Relaxed structures from a DFT study of these cases:
- an In vacancy with added H near the interface of amorphous HfO2 on amorphous In2O3
- an In vacancy near the interface of amorphous HfO2 on amorphous In2O3

They can include metastable forms and reference structures, such as a clean host or a free molecule. Learned potentials proposed many of the starting structures, and made any amorphous part.

A periodic cell (HHf40In51O158, charge +2, net moment 2 μB), relaxed in r2SCAN:
250
Lattice="11 0 0 0 11 0 0 0 26.2338" pbc="T T T"
O 7.764 3.722 0.01
O 9.541 7.146 0.227
Hf 7.72 8.175 0.233
O 5.826 9.432 0.292
Hf 5.752 5.352 0.363
In 1.882 5.667 0.433
O 0.026 4.586 0.452
O 4.045 6.332 0.498
O 1.045 0.875 0.574
In 9.803 0.239 0.662
O 7.709 0.946 0.792
O 2.749 3.683 1.012
O 2.735 9.721 1.059
In 4.168 8.261 1.229
In 5.738 0.312 1.452
In 0.783 2.927 1.457
O 3.805 1.28 1.639
O 8.669 9.357 1.691
O 6.795 7.146 1.784
In 10.764 8.262 1.824
O 9.904 1.986 1.938
O 1.587 7.192 1.943
In 7.919 2.822 2.124
O 5.673 4.522 2.166
In 2.126 0.153 2.435
O 6.107 1.962 2.772
In 4.207 3.044 2.781
O 1.108 4.718 2.989
O 8.386 4.66 3.03
O 0.242 10.108 2.985
O 4.301 7.524 3.204
O 1.411 1.938 3.314
In 7.399 8.952 3.293
O 5.665 10.128 3.262
In 6.666 5.801 3.482
In 2.49 6.362 3.619
In 10.246 5.235 3.724
O 10.079 7.375 3.689
In 10.314 1.413 3.924
O 8.26 1.933 4.253
O 3.591 4.516 4.253
O 2.709 10.491 4.476
In 6.358 0.843 4.637
In 1.659 3.537 4.745
O 7.182 7.424 4.684
O 4.298 1.984 4.774
O 10.484 3.341 4.814
In 4.24 8.932 4.789
In 0.87 9.464 4.899
O 7.898 10.241 4.907
O 2.24 7.887 5.104
O 6.621 4.858 5.468
O 10.817 0.382 5.62
In 9.143 7.483 5.59
In 8.392 3.454 5.721
O 1.288 5.44 5.673
O 9.365 5.466 5.825
In 5.036 3.561 5.896
O 5.055 10.604 6.041
In 3.135 0.743 6.139
O 4.577 7.463 6.273
O 10.56 8.825 6.434
O 6.621 2.107 6.467
O 1.919 2.47 6.541
In 9.107 10.401 6.481
In 2.841 6.354 6.759
In 6.358 6.627 6.817
In 10.883 5.007 7.237
O 7.943 8.027 7.264
O 4.334 4.748 7.403
In 0.287 1.505 7.522
O 9.75 3.165 7.465
O 1.654 10.745 7.635
In 5.751 0.413 7.836
O 4.017 1.589 8.039
O 9.558 0.433 8.139
O 1.758 4.929 8.261
O 2.236 7.604 8.347
O 7.69 5.249 8.428
O 10.65 6.811 8.429
In 0.594 8.959 8.449
In 3.041 3.367 8.547
O 5.666 7.012 8.86
In 8.672 7.181 9.025
O 4.436 10.114 8.996
In 8.754 3.54 9.303
In 4.01 8.156 9.265
O 6.915 1.004 9.4
O 1.414 2.058 9.386
In 2.752 0.299 9.522
In 5.95 5.148 9.639
O 9.791 9.139 9.662
O 6.963 9.291 9.843
O 10.472 4.519 9.925
In 1.118 5.998 9.9
In 8.771 0.106 10.036
O 4.389 3.869 10.18
O 1.707 9.634 10.278
O 9.449 1.982 10.712
O 7.143 3.61 10.723
O 6.133 9.302 10.725
In 5.585 2.028 10.772
O 3.25 7.067 10.955
O 8.262 7.132 11.036
In 0.371 2.959 11.071
O 3.723 1.21 11.198
O 1.739 4.63 11.525
O 0.482 7.096 11.555
In 9.821 8.406 11.706
O 5.872 5.718 11.816
H 6.225 4.837 12.029
In 3.689 5.271 12.008
In 2.031 8.522 11.984
O 8.796 10.291 12.019
O 6.751 1.247 12.295
In 8.229 2.807 12.429
O 0.975 1.746 12.777
O 10.108 3.804 12.799
In 3.042 2.13 12.943
In 7.317 6.993 12.901
In 0.028 5.604 13.032
O 4.456 3.615 13.122
O 6.038 8.654 13.239
O 0.282 9.243 13.19
In 7.022 10.463 13.287
O 9.394 7.148 13.49
O 3.252 9.043 13.535
In 10.166 10.935 13.576
O 9.195 1.703 13.99
O 3.893 6.091 14.078
O 7.12 3.587 14.155
O 1.405 4.154 14.248
O 3.63 0.993 14.559
Hf 0.1 2.711 14.583
O 6.471 6.255 14.658
O 8.803 9.562 14.678
In 2.202 10.441 14.73
O 0.683 6.581 14.761
Hf 4.596 8.09 14.773
Hf 5.333 4.389 14.858
O 0.466 0.603 15.13
O 6.831 0.468 15.153
Hf 10.369 8.112 15.212
Hf 2.344 5.583 15.501
Hf 7.895 2.325 15.624
O 9.631 3.726 15.626
O 1.168 8.924 15.692
O 3.521 3.933 15.888
O 6.231 8.588 15.903
O 3.838 9.796 16.057
Hf 4.866 0.672 16.215
O 5.856 2.694 16.264
O 9.129 6.628 16.27
O 3.349 7.248 16.282
Hf 8.035 10.177 16.547
O 9.101 0.929 16.566
O 0.862 2.523 16.568
Hf 7.089 6.936 16.591
O 5.667 5.399 16.76
O 10.002 9.446 16.928
Hf 9.359 4.808 17.285
Hf 0.062 0.847 17.402
O 1.698 5.139 17.353
Hf 2.261 8.613 17.355
O 8.016 3.303 17.483
O 6.211 10.826 17.51
O 3.605 1.24 17.615
Hf 2.523 3.204 17.652
O 7.831 8.458 17.816
O 1.469 10.477 17.885
Hf 6.217 4.035 18.053
O 0.634 7.559 18.071
O 7.63 5.673 18.289
O 4.357 3.503 18.549
O 10.578 4.523 18.771
O 8.443 10.486 18.815
O 1.46 1.758 18.932
Hf 9.922 8.685 18.855
O 10.048 1.636 19.042
O 3.157 9.127 19.153
Hf 6.542 9.75 19.156
Hf 1.175 5.906 19.347
O 5.813 7.892 19.316
Hf 2.887 0.225 19.384
O 3.107 6.36 19.536
O 2.094 3.973 19.627
O 9.007 7.281 19.925
O 4.926 10.77 19.94
Hf 0.201 3.003 20.14
O 6.083 4.527 20.109
Hf 7.109 6.467 20.254
O 10.464 9.996 20.263
Hf 8.918 0.67 20.447
Hf 4.056 3.721 20.53
Hf 4 7.755 20.47
O 7.172 1.86 20.607
O 0.446 7.513 20.58
O 3.637 1.761 20.789
O 7.168 10.292 21.075
O 0.254 4.977 21.169
O 1.895 10.823 21.201
O 8.408 5.178 21.279
O 9.556 2.546 21.364
O 5.449 6.763 21.49
Hf 5.601 0.834 21.563
Hf 0.821 9.164 21.714
Hf 9.87 6.581 21.836
Hf 7.423 3.546 21.855
O 1.066 2.535 21.994
O 3.168 4.775 21.979
O 7.774 7.626 22.028
O 2.749 8.149 21.99
O 5.34 2.905 22.167
O 9.298 0.186 22.403
O 9.99 8.577 22.625
O 4.229 10.972 22.742
Hf 2.449 1.128 22.83
Hf 8.036 9.609 22.903
Hf 1.286 4.495 23.006
O 0.666 6.532 23.147
O 6.426 4.86 23.187
Hf 10.196 1.85 23.322
Hf 6.42 6.878 23.396
O 6.753 0.393 23.537
O 8.172 2.832 23.544
Hf 4.411 4.446 23.618
O 6.145 8.904 23.645
O 0.792 0.668 23.846
O 2.98 2.869 23.825
O 1.148 9.11 23.789
O 9.245 6.313 23.898
O 4.497 6.502 23.889
Hf 2.598 7.377 23.946
O 10.732 3.727 24.021
O 2.478 5.271 24.504
Hf 5.012 10.356 24.545
Hf 10.469 7.916 24.659
O 8.58 9.054 24.806
O 3.132 0.482 24.866
O 3.511 8.941 24.927
O 9.327 1.193 25.07
Hf 7.403 1.839 25.138
In 9.418 4.84 25.41
O 6.852 6.617 25.434
O 5.022 3.867 25.483
Hf 1.736 10.167 25.526
O 5.485 1.12 25.647
O 1.277 7.398 25.557
In 3.56 2.257 25.905
O 10.856 9.521 26.219

A periodic cell (HHf40In51O158, charge +2, net moment 2 μB), relaxed in r2SCAN:
250
Lattice="11 0 0 0 11 0 0 0 26.2338" pbc="T T T"
O 7.777 3.712 0.016
O 9.542 7.125 0.221
Hf 7.704 8.14 0.23
O 5.821 9.404 0.299
O 0.035 4.576 0.446
Hf 5.783 5.359 0.38
In 1.891 5.647 0.425
O 4.051 6.304 0.485
O 1.036 0.866 0.57
In 9.805 0.237 0.662
O 7.714 0.928 0.792
O 2.755 3.664 1.001
O 2.719 9.724 1.049
In 4.122 8.239 1.201
In 5.745 0.289 1.455
In 0.787 2.919 1.451
O 3.814 1.26 1.63
O 6.779 7.013 1.691
O 8.654 9.315 1.688
In 10.78 8.242 1.814
O 9.906 1.981 1.939
O 1.622 7.192 1.921
In 7.923 2.818 2.138
O 5.7 4.476 2.166
In 2.131 0.144 2.44
O 6.124 1.931 2.776
In 4.22 3.02 2.765
O 1.121 4.716 2.976
O 8.413 4.65 3.045
O 0.242 10.095 2.969
O 4.322 7.523 3.175
O 1.423 1.935 3.302
In 7.421 8.992 3.309
O 5.67 10.126 3.281
In 6.677 5.784 3.474
In 2.522 6.348 3.595
In 10.273 5.237 3.741
O 10.141 7.382 3.705
In 10.333 1.421 3.924
O 3.61 4.5 4.213
O 8.277 1.927 4.268
O 2.714 10.474 4.476
O 7.212 7.426 4.61
In 6.358 0.842 4.657
In 1.685 3.533 4.735
O 4.304 1.961 4.76
O 10.508 3.338 4.82
In 4.267 8.923 4.779
In 0.873 9.423 4.873
O 7.892 10.251 4.934
O 2.265 7.871 5.074
O 6.648 4.843 5.463
O 10.863 0.383 5.608
In 9.12 7.479 5.579
In 8.416 3.458 5.723
O 1.308 5.432 5.66
O 9.39 5.466 5.832
In 5.047 3.547 5.86
In 3.137 0.731 6.144
O 5.049 10.603 6.077
O 4.622 7.443 6.228
O 10.552 8.825 6.426
O 6.626 2.102 6.47
O 1.945 2.473 6.527
In 9.152 10.436 6.458
In 2.863 6.368 6.729
In 6.325 6.519 6.899
In 10.925 5.02 7.231
O 7.914 7.956 7.24
O 4.299 4.763 7.296
In 0.325 1.535 7.527
O 9.78 3.187 7.478
O 1.67 10.768 7.659
In 5.752 0.436 7.865
O 9.594 0.454 8.125
O 4.017 1.596 8.059
O 1.787 4.947 8.28
O 2.252 7.668 8.268
O 10.708 6.82 8.426
In 0.605 8.986 8.445
O 7.696 5.272 8.471
In 3.121 3.42 8.555
O 5.597 6.976 8.859
In 8.734 7.175 8.981
O 4.455 10.131 9.089
In 8.779 3.565 9.309
In 3.991 8.162 9.25
O 6.919 1.042 9.425
O 1.444 2.099 9.389
In 2.76 0.332 9.55
O 9.789 9.139 9.647
O 7.025 9.292 9.573
In 6.122 5.309 9.944
In 1.165 6.016 9.918
In 8.79 0.148 10.006
O 10.486 4.554 9.97
O 4.47 3.93 10.17
O 1.678 9.677 10.306
O 6.323 9.295 10.559
O 9.476 1.996 10.721
In 5.59 2.115 10.798
O 7.219 3.643 10.759
O 3.123 7.063 10.898
O 8.218 7.105 10.979
In 0.386 2.967 11.062
O 3.725 1.259 11.224
O 0.43 7.103 11.549
O 1.757 4.633 11.577
In 9.757 8.383 11.69
O 5.717 5.988 11.851
In 3.751 5.28 11.992
In 1.988 8.52 11.987
O 8.847 10.32 11.977
O 6.756 1.3 12.315
H 5.467 8.786 12.393
In 8.224 2.869 12.46
O 0.923 1.69 12.773
O 10.12 3.798 12.836
In 7.314 6.771 12.864
In 3.006 2.14 12.97
In 0.064 5.586 12.998
O 4.437 3.595 13.153
O 6.045 8.746 13.165
O 0.257 9.207 13.212
In 7.183 10.572 13.325
In 10.284 0.011 13.456
O 9.335 7.133 13.463
O 3.286 8.976 13.532
O 9.167 1.682 13.993
O 3.833 6.07 14.126
O 7.14 3.651 14.215
O 1.416 4.099 14.262
O 3.615 0.965 14.563
Hf 0.075 2.702 14.609
O 8.795 9.627 14.626
O 6.358 6.34 14.664
In 2.216 10.406 14.748
Hf 5.302 4.402 14.842
O 0.643 6.554 14.752
Hf 4.542 8.027 14.882
O 0.475 0.593 15.135
O 6.818 0.492 15.175
Hf 10.35 8.135 15.157
Hf 2.303 5.551 15.506
Hf 7.883 2.334 15.646
O 9.627 3.715 15.651
O 1.165 8.893 15.687
O 6.259 8.622 15.822
O 3.509 3.928 15.915
O 3.823 9.766 16.088
Hf 4.855 0.675 16.226
O 9.087 6.616 16.234
O 5.839 2.686 16.278
O 3.325 7.225 16.333
Hf 8.026 10.178 16.533
O 9.098 0.927 16.579
O 0.851 2.523 16.584
Hf 7.087 6.948 16.588
O 5.662 5.407 16.758
O 9.959 9.377 16.882
Hf 9.343 4.816 17.296
Hf 0.052 0.861 17.413
O 1.665 5.127 17.365
Hf 2.215 8.602 17.39
O 8.005 3.306 17.5
O 6.199 10.821 17.509
O 3.583 1.226 17.62
Hf 2.514 3.202 17.67
O 7.785 8.462 17.806
O 1.422 10.46 17.899
Hf 6.198 4.038 18.048
O 0.603 7.546 18.083
O 7.618 5.681 18.284
O 4.349 3.488 18.56
O 10.556 4.52 18.783
Hf 9.9 8.685 18.849
O 8.449 10.472 18.803
O 1.451 1.753 18.943
O 10.037 1.636 19.049
O 3.135 9.135 19.16
Hf 6.534 9.747 19.156
O 5.795 7.895 19.31
Hf 2.875 0.222 19.398
Hf 1.158 5.896 19.361
O 3.084 6.378 19.515
O 2.088 3.971 19.638
O 8.991 7.288 19.913
O 4.918 10.761 19.947
O 6.077 4.521 20.105
Hf 0.19 2.999 20.15
Hf 7.098 6.462 20.253
O 10.454 9.986 20.262
Hf 8.912 0.66 20.45
Hf 4.058 3.705 20.543
Hf 3.987 7.755 20.467
O 7.168 1.849 20.605
O 0.434 7.501 20.588
O 3.624 1.748 20.798
O 7.173 10.284 21.068
O 0.244 4.966 21.175
O 1.879 10.819 21.206
O 8.405 5.172 21.262
O 9.546 2.539 21.369
O 5.433 6.759 21.474
Hf 5.604 0.821 21.575
Hf 0.809 9.156 21.716
Hf 7.421 3.538 21.85
Hf 9.862 6.573 21.838
O 1.058 2.526 21.997
O 3.167 4.769 21.977
O 7.767 7.615 22.023
O 2.739 8.15 21.988
O 5.339 2.889 22.165
O 9.297 0.177 22.404
O 9.982 8.569 22.623
O 4.22 10.959 22.743
Hf 2.445 1.122 22.833
Hf 8.032 9.601 22.906
Hf 1.285 4.487 23.009
O 0.673 6.526 23.139
O 6.414 4.861 23.155
Hf 10.19 1.846 23.327
Hf 6.399 6.877 23.382
O 6.745 0.387 23.526
O 8.163 2.828 23.544
Hf 4.41 4.441 23.628
O 6.133 8.903 23.631
O 2.979 2.864 23.82
O 1.139 9.106 23.789
O 0.788 0.665 23.855
O 9.261 6.297 23.889
O 4.481 6.501 23.875
Hf 2.586 7.372 23.943
O 10.729 3.72 24.022
O 2.478 5.261 24.504
Hf 5.005 10.345 24.545
Hf 10.464 7.907 24.657
O 8.568 9.03 24.801
O 3.132 0.48 24.864
O 3.502 8.934 24.932
O 9.32 1.187 25.068
Hf 7.4 1.843 25.148
In 9.422 4.84 25.418
O 6.863 6.593 25.385
O 5.048 3.854 25.475
Hf 1.722 10.176 25.522
O 5.492 1.099 25.648
O 1.268 7.383 25.554
In 3.581 2.252 25.899
O 10.844 9.511 26.217

A periodic cell (HHf40In51O158, charge +2, net moment 2 μB), relaxed in r2SCAN:
250
Lattice="11 0 0 0 11 0 0 0 26.2338" pbc="T T T"
O 9.56 7.143 0.183
Hf 7.727 8.153 0.205
O 5.848 9.405 0.311
O 0.01 4.589 0.423
Hf 5.799 5.369 0.371
In 1.868 5.655 0.372
O 4.067 6.289 0.518
In 9.837 0.268 0.645
O 1.05 0.902 0.583
O 7.748 0.962 0.745
O 2.731 3.692 0.944
O 2.724 9.787 1.02
In 4.084 8.274 1.101
In 5.856 0.277 1.502
In 0.799 2.975 1.465
O 3.946 1.295 1.699
O 6.902 6.934 1.74
O 8.629 9.305 1.682
In 10.741 8.26 1.82
O 1.594 7.214 1.87
O 9.909 1.987 1.971
In 7.954 2.86 1.961
O 5.819 4.339 2.107
In 2.196 0.157 2.45
O 6.369 1.867 2.946
In 4.368 2.96 2.916
O 1.087 4.749 2.982
O 0.248 10.143 2.966
O 4.324 7.599 3.076
O 1.527 1.971 3.272
O 8.478 4.388 3.32
In 7.391 8.698 3.264
O 5.804 10.079 3.3
In 6.728 5.549 3.52
In 2.604 6.329 3.464
O 10.008 7.445 3.709
In 10.512 1.36 3.879
In 10.336 5.347 3.917
O 3.613 4.52 4.132
O 2.733 10.408 4.447
In 6.406 0.627 4.715
In 1.74 3.558 4.734
O 7.08 7.172 4.665
O 8.555 1.352 4.781
O 4.374 1.907 4.82
O 10.548 3.303 4.783
In 4.263 8.839 4.786
In 0.861 9.335 4.849
O 2.255 7.786 4.986
O 8.006 9.641 5.078
O 6.668 4.483 5.493
O 0.152 0.382 5.585
In 8.545 3.385 5.587
O 1.244 5.388 5.699
In 8.936 7.656 5.687
O 9.387 5.575 5.9
In 3.106 0.666 6.126
O 4.634 7.278 6.144
O 5.011 10.47 6.078
In 9.212 10.79 6.215
In 5.151 3.183 6.254
O 10.496 8.904 6.44
O 2.006 2.486 6.522
O 6.705 1.753 6.559
In 2.854 6.327 6.693
In 6.261 6.209 6.803
O 4.442 4.761 7.341
In 10.912 5.011 7.307
O 9.772 3.142 7.416
O 7.669 7.731 7.414
In 0.395 1.548 7.533
O 1.745 10.792 7.716
In 5.755 0.293 7.89
O 4.165 1.727 7.937
O 2.251 7.8 8.038
O 9.705 0.39 8.098
O 1.865 5.015 8.291
In 0.543 8.985 8.364
O 7.599 5.169 8.477
O 10.753 6.819 8.502
In 3.125 3.443 8.669
H 6.114 7.724 8.752
O 5.418 7.071 8.937
In 8.773 7.048 9.004
O 4.441 10.149 9.084
In 8.737 3.405 9.243
O 6.966 0.972 9.422
O 1.476 2.084 9.384
In 3.687 8.277 9.383
In 2.747 0.325 9.58
O 9.808 9.102 9.691
O 10.476 4.454 9.789
O 6.946 9.261 9.933
In 8.826 0.064 9.974
In 6.175 5.287 10.011
In 1.113 5.891 10.024
O 4.564 3.9 10.165
O 1.856 9.504 10.28
O 9.49 1.922 10.7
O 7.253 3.583 10.743
In 5.633 2.06 10.759
O 6.095 9.361 10.794
O 2.966 6.958 10.886
O 8.184 7.018 10.98
In 0.355 2.936 11.06
O 3.742 1.265 11.18
O 1.925 4.359 11.368
O 0.342 6.947 11.675
In 9.703 8.349 11.713
O 5.677 5.986 11.845
In 3.733 5.25 11.995
O 8.768 10.286 12
In 1.887 8.415 12.075
O 6.716 1.303 12.352
In 8.193 2.848 12.461
O 10.089 3.799 12.737
O 0.939 1.71 12.784
In 3.009 2.185 12.901
In 7.149 6.979 12.875
O 4.446 3.611 13.172
In 10.726 5.637 13.243
O 0.173 9.199 13.185
O 5.998 8.736 13.276
In 7.02 10.51 13.301
O 9.209 7.187 13.526
O 3.183 9.022 13.53
In 10.16 10.98 13.507
O 9.177 1.733 13.998
O 3.8 6.114 14.07
O 7.132 3.685 14.203
O 1.322 4.215 14.213
O 3.602 1.039 14.537
Hf 0.083 2.713 14.584
O 6.319 6.361 14.703
O 8.778 9.649 14.685
In 2.197 10.486 14.713
Hf 5.296 4.439 14.846
Hf 4.58 8.1 14.767
O 0.565 6.617 14.855
O 0.43 0.607 15.12
O 6.807 0.522 15.17
Hf 10.31 8.213 15.24
Hf 2.29 5.613 15.477
Hf 7.864 2.373 15.624
O 9.639 3.797 15.595
O 1.136 8.978 15.669
O 3.474 3.974 15.882
O 6.187 8.651 15.94
O 3.804 9.833 16.047
Hf 4.841 0.708 16.199
O 5.828 2.73 16.268
O 9.059 6.688 16.268
O 3.309 7.274 16.274
O 0.856 2.539 16.546
O 9.081 0.985 16.573
Hf 7.028 6.995 16.625
Hf 8.004 10.243 16.555
O 5.63 5.428 16.791
O 9.982 9.51 16.933
Hf 9.341 4.87 17.263
O 1.667 5.165 17.348
Hf 2.235 8.649 17.328
Hf 0.038 0.874 17.392
O 8.011 3.358 17.46
O 6.182 10.881 17.524
O 3.582 1.267 17.607
Hf 2.508 3.241 17.639
O 7.824 8.514 17.822
O 1.435 10.505 17.89
Hf 6.2 4.06 18.048
O 0.602 7.595 18.043
O 7.612 5.706 18.296
O 4.341 3.521 18.544
O 10.553 4.558 18.755
O 8.422 10.538 18.813
O 1.444 1.794 18.922
Hf 9.914 8.723 18.855
O 10.033 1.671 19.033
O 3.137 9.164 19.121
Hf 6.528 9.783 19.15
Hf 1.16 5.939 19.318
O 5.8 7.914 19.271
Hf 2.865 0.256 19.366
O 3.088 6.4 19.509
O 2.082 4.008 19.619
O 8.991 7.321 19.913
O 4.901 10.778 19.948
Hf 0.187 3.04 20.118
O 6.066 4.554 20.11
Hf 7.097 6.497 20.239
O 10.449 10.037 20.259
Hf 8.91 0.706 20.44
Hf 3.986 7.798 20.43
Hf 4.048 3.745 20.52
O 0.43 7.559 20.548
O 7.159 1.888 20.595
O 3.632 1.783 20.786
O 0.245 5.015 21.146
O 7.155 10.322 21.076
O 1.888 10.86 21.194
O 8.405 5.21 21.252
O 9.549 2.581 21.351
Hf 5.588 0.86 21.547
O 5.434 6.822 21.464
Hf 0.817 9.201 21.696
Hf 7.413 3.582 21.831
Hf 9.865 6.614 21.808
O 1.062 2.563 21.977
O 3.172 4.814 21.96
O 7.768 7.66 22.015
O 2.744 8.195 21.962
O 5.337 2.926 22.162
O 9.295 0.22 22.4
O 9.989 8.613 22.61
O 4.236 0.002 22.754
Hf 2.461 1.17 22.823
Hf 8.043 9.629 22.889
Hf 1.291 4.531 22.967
O 6.414 4.905 23.138
O 0.68 6.575 23.104
Hf 10.209 1.889 23.298
Hf 6.39 6.918 23.364
O 6.763 0.427 23.543
O 8.173 2.876 23.526
Hf 4.41 4.47 23.612
O 6.146 8.945 23.642
O 2.996 2.898 23.805
O 1.154 9.155 23.773
O 0.806 0.711 23.853
O 9.263 6.343 23.861
O 4.479 6.54 23.869
Hf 2.591 7.412 23.91
O 10.738 3.765 23.985
O 2.478 5.301 24.47
Hf 10.478 7.942 24.636
Hf 5.015 10.383 24.555
O 8.577 9.062 24.796
O 3.151 0.528 24.874
O 3.514 8.959 24.947
O 9.344 1.227 25.048
Hf 7.409 1.829 25.074
In 9.438 4.876 25.361
O 6.841 6.619 25.384
O 5.074 3.879 25.453
O 1.278 7.405 25.517
Hf 1.715 10.24 25.504
O 5.515 1.109 25.683
In 3.62 2.282 25.933
O 7.798 3.763 26.215
O 10.852 9.538 26.209

A periodic cell (HHf40In51O158, charge +2, net moment 2 μB), relaxed in r2SCAN:
250
Lattice="11 0 0 0 11 0 0 0 26.2338" pbc="T T T"
O 7.765 3.717 0.006
O 9.54 7.144 0.223
Hf 7.715 8.161 0.219
O 5.817 9.424 0.297
Hf 5.761 5.364 0.358
In 1.88 5.654 0.42
O 0.015 4.583 0.451
O 4.042 6.324 0.494
O 1.029 0.87 0.575
In 9.796 0.239 0.661
O 7.704 0.939 0.786
O 2.74 3.673 1
O 2.726 9.72 1.056
In 4.149 8.251 1.225
In 5.73 0.307 1.445
In 0.774 2.918 1.444
O 3.797 1.274 1.632
O 6.766 7.093 1.724
O 8.655 9.344 1.681
In 10.777 8.256 1.807
O 9.891 1.986 1.946
O 1.604 7.187 1.928
In 7.906 2.829 2.114
O 5.682 4.498 2.149
In 2.118 0.149 2.433
O 6.11 1.947 2.767
In 4.21 3.038 2.759
O 1.103 4.707 2.971
O 8.372 4.664 3.029
O 0.245 10.089 2.982
O 4.314 7.516 3.208
O 1.393 1.93 3.308
In 7.383 8.986 3.275
O 5.644 10.135 3.267
In 6.64 5.807 3.46
In 2.492 6.356 3.603
In 10.24 5.225 3.692
O 10.099 7.362 3.661
In 10.302 1.435 3.937
O 3.595 4.514 4.213
O 8.253 1.961 4.269
O 2.709 10.494 4.48
In 6.357 0.86 4.644
O 7.163 7.441 4.625
In 1.672 3.53 4.724
O 4.299 1.986 4.76
O 10.486 3.364 4.833
In 4.252 8.939 4.787
In 0.872 9.469 4.9
O 7.911 10.266 4.887
O 2.252 7.892 5.087
O 6.608 4.873 5.457
In 9.112 7.507 5.517
O 10.81 0.39 5.623
O 1.314 5.45 5.629
In 8.381 3.481 5.731
O 9.351 5.492 5.813
In 5.022 3.567 5.877
O 5.062 10.625 6.042
In 3.136 0.752 6.137
O 4.588 7.524 6.326
O 10.544 8.821 6.423
O 6.619 2.134 6.477
O 1.919 2.47 6.517
In 9.101 10.41 6.48
In 2.837 6.385 6.726
In 6.328 6.57 6.844
In 10.912 5.029 7.158
O 7.902 8.066 7.179
O 4.258 4.79 7.31
In 0.305 1.516 7.53
O 9.797 3.191 7.484
O 1.654 10.755 7.639
In 5.732 0.412 7.852
O 4.006 1.601 8.044
O 9.6 0.389 8.165
O 1.712 4.894 8.276
O 2.244 7.628 8.316
O 7.729 5.266 8.41
O 10.708 6.807 8.389
In 0.591 8.977 8.441
In 3.098 3.414 8.57
O 5.74 7.011 8.865
In 8.725 7.209 8.855
O 4.406 10.102 8.985
In 4.059 8.119 9.197
In 8.806 3.551 9.3
O 6.884 0.939 9.434
O 1.42 2.101 9.389
In 2.741 0.318 9.537
O 9.69 9.057 9.662
In 6.146 5.261 9.891
In 1.183 6.026 9.9
In 8.742 0.115 10.045
O 4.486 3.924 10.149
O 10.376 4.653 10.149
O 6.917 9.077 10.329
O 1.589 9.701 10.291
O 9.485 1.98 10.702
O 7.228 3.591 10.712
In 5.598 2.084 10.801
H 9.098 5.917 10.93
O 8.487 6.696 10.911
O 3.168 7.068 10.865
O 5.893 9.438 10.884
In 0.38 2.973 11.084
O 3.721 1.254 11.194
O 1.798 4.638 11.54
O 0.477 7.106 11.551
In 9.831 8.407 11.712
O 5.826 5.963 11.807
In 3.815 5.314 11.984
In 2.039 8.544 11.951
O 8.817 10.28 12.007
O 6.783 1.265 12.301
In 8.227 2.857 12.46
O 0.966 1.736 12.777
O 10.122 3.811 12.85
In 7.248 6.902 12.939
In 3.031 2.165 12.957
In 0.162 5.557 12.991
O 4.473 3.611 13.132
O 0.276 9.233 13.189
O 6.083 8.667 13.271
In 7.055 10.48 13.307
O 9.303 7.183 13.411
O 3.259 9.028 13.515
In 10.195 10.957 13.555
O 9.193 1.703 13.993
O 3.86 6.096 14.079
O 7.146 3.616 14.207
O 1.435 4.126 14.251
O 3.626 0.994 14.556
Hf 0.097 2.706 14.597
O 6.377 6.289 14.722
O 0.64 6.556 14.75
O 8.813 9.598 14.665
In 2.21 10.429 14.722
Hf 4.615 8.08 14.771
Hf 5.328 4.39 14.856
O 0.476 0.601 15.133
O 6.831 0.472 15.168
Hf 10.344 8.117 15.187
Hf 2.341 5.586 15.501
Hf 7.895 2.318 15.644
O 9.643 3.711 15.651
O 1.155 8.909 15.675
O 3.521 3.943 15.9
O 6.241 8.606 15.925
O 3.835 9.789 16.048
Hf 4.863 0.67 16.215
O 9.08 6.621 16.239
O 5.852 2.681 16.277
O 3.351 7.247 16.285
Hf 8.032 10.166 16.549
O 9.112 0.913 16.573
O 0.874 2.526 16.573
Hf 7.059 6.938 16.637
O 5.657 5.38 16.802
O 9.978 9.385 16.906
Hf 9.351 4.814 17.286
Hf 2.248 8.609 17.344
Hf 0.068 0.861 17.406
O 1.698 5.14 17.356
O 8.022 3.296 17.495
O 6.209 10.83 17.52
O 3.596 1.227 17.615
Hf 2.528 3.208 17.656
O 7.827 8.454 17.844
O 1.447 10.469 17.883
Hf 6.217 4.014 18.068
O 0.631 7.551 18.069
O 7.634 5.662 18.308
O 4.359 3.474 18.563
O 10.576 4.524 18.768
O 8.45 10.484 18.808
O 1.46 1.756 18.937
Hf 9.919 8.678 18.855
O 10.046 1.639 19.043
O 3.144 9.125 19.139
Hf 6.543 9.745 19.155
Hf 1.175 5.904 19.345
O 5.806 7.882 19.299
Hf 2.882 0.219 19.381
O 3.106 6.358 19.536
O 2.094 3.972 19.63
O 9.009 7.274 19.927
O 4.917 10.748 19.951
Hf 0.197 3.004 20.139
O 6.077 4.522 20.122
Hf 7.106 6.463 20.256
O 10.461 9.993 20.263
Hf 8.918 0.667 20.443
Hf 4.054 3.711 20.537
Hf 3.995 7.761 20.459
O 7.167 1.854 20.602
O 0.445 7.511 20.576
O 3.634 1.75 20.793
O 7.171 10.288 21.071
O 0.251 4.973 21.169
O 1.891 10.82 21.199
O 8.407 5.174 21.278
O 9.552 2.544 21.364
O 5.441 6.772 21.482
Hf 5.599 0.825 21.564
Hf 0.817 9.161 21.71
Hf 9.871 6.575 21.831
Hf 7.419 3.541 21.851
O 1.063 2.531 21.991
O 3.166 4.773 21.979
O 7.771 7.623 22.025
O 2.748 8.152 21.986
O 5.338 2.894 22.172
O 9.297 0.183 22.401
O 9.988 8.572 22.621
O 4.225 10.966 22.745
Hf 2.447 1.123 22.825
Hf 8.037 9.605 22.899
Hf 1.286 4.491 23.002
O 0.674 6.531 23.138
O 6.418 4.862 23.171
Hf 10.195 1.847 23.319
Hf 6.406 6.88 23.382
O 6.751 0.391 23.533
O 8.171 2.835 23.544
Hf 4.41 4.442 23.619
O 6.143 8.905 23.645
O 0.79 0.664 23.846
O 2.977 2.865 23.82
O 1.144 9.107 23.787
O 9.258 6.305 23.893
O 4.489 6.5 23.885
Hf 2.592 7.374 23.939
O 10.735 3.721 24.02
O 2.475 5.266 24.504
Hf 5.007 10.351 24.544
Hf 10.467 7.911 24.652
O 8.579 9.049 24.8
O 3.127 0.481 24.866
O 3.504 8.938 24.926
O 9.324 1.191 25.067
Hf 7.4 1.835 25.132
In 9.414 4.831 25.399
O 6.862 6.606 25.402
O 5.026 3.866 25.479
Hf 1.729 10.167 25.519
O 5.482 1.116 25.644
O 1.271 7.393 25.554
In 3.564 2.258 25.894
O 10.85 9.52 26.216
